Computed properties of Hf2PtGe (P21/m)

This crystal was modelled from Hf2CoGe (P21/m; itself a constructed crystal) by replacing Co by Pt.

r2SCAN: meta-GGA DFT (our DFT code), gave the structure
HSE06: hybrid DFT (our DFT code), relaxed for itself
PBEsol: plane-wave DFT (our DFT code), relaxed for itself
SevenNet-0: machine-learned potential, relaxed for itself

Computing times, on virtual CPUs of a shared AMD EPYC server
Method | k-points | One run
r2SCAN (our DFT code) | 8×10×6 | 97 s on 2 CPUs
r2SCAN (GPAW) | 8×10×6 | not given
PBEsol (our DFT code) | 8×10×6 | 1.8 min on 1 CPU
r2SCAN (our DFT code, second run) | 8×10×6 | 69 s on 2 CPUs
HSE06 (our DFT code) | 7×8×5 | 88 s on 8 CPUs
HISS (our DFT code) | 7×8×5 | 92 s on 8 CPUs
SevenNet-0 | n/a | under 1 s on 1 CPU
One run is the wall time to compute the 8-atom cell from scratch, at fixed geometry with those k-points, plus any analysis of its bands, orbitals and charges, which differs between methods.

HSE06 tends to make a metal's bands too wide and its moments too large, so a GGA is often nearer to measurement. The density of states is a broadened average over interpolated bands, and can be 20% or more from the value at the Fermi level itself.

data_Hf2PtGe
_symmetry_space_group_name_H-M 'P21/m'
_symmetry_Int_Tables_number 11
_cell_length_a 5.406
_cell_length_b 3.846
_cell_length_c 7.713
_cell_angle_alpha 90
_cell_angle_beta 109.44
_cell_angle_gamma 90
loop_
_atom_site_label
_atom_site_fract_x
_atom_site_fract_y
_atom_site_fract_z
Pt1 0.8704 0.25 0.2008
Ge1 0.3817 0.25 0.7012
Hf1 0.1989 0.75 0.4225
Hf2 0.2754 0.25 0.0683

At 0 K, PBEsol finds no imaginary vibration at the zone centre.

Property | r2SCAN | HSE06 | PBEsol | SevenNet-0
Formation energy (eV/atom) | −0.944 | −0.994 | −0.891 | −0.932
Volume per atom (Å³) | 18.90 | 18.98 | 18.52 | 18.85
Bulk modulus (GPa) | n/a | n/a | n/a | 147
Density of states at E_F (states/eV per atom) | 0.55 | 0.43 | 0.64 | n/a
Highest phonon at Γ (cm⁻¹) | n/a | n/a | 218 | 204

It has no band gap in r2SCAN, and the states at the Fermi level are mainly Hf d. It has none in HSE06 or HISS either.